Relaxed structures from a DFT study of a free-standing 0.31 nm thick (111) film of NiSi2 (Fm-3m); 3 atomic layers, both faces Si-terminated and cut 0.78 Å above the next Ni layer

They can include metastable forms, forms that only their symmetry keeps from distorting, and reference structures, such as a clean host or a free molecule. Many lattices were held, and may come from another functional.

A film (1 Ni and 2 Si atoms), relaxed in PBEsol:
3
Lattice="3.8064 0 0 1.9032 3.2965 0 0 0 16.6" pbc="T T F"
Si 3.806 2.198 7.722
Ni 1.903 1.099 8.3
Si 0 0 8.878

A film (1 Ni and 2 Si atoms), relaxed in r2SCAN:
3
Lattice="3.8064 0 0 1.9032 3.2965 0 0 0 16.6" pbc="T T F"
Si 3.806 2.198 7.751
Ni 1.903 1.099 8.3
Si 0 0 8.849
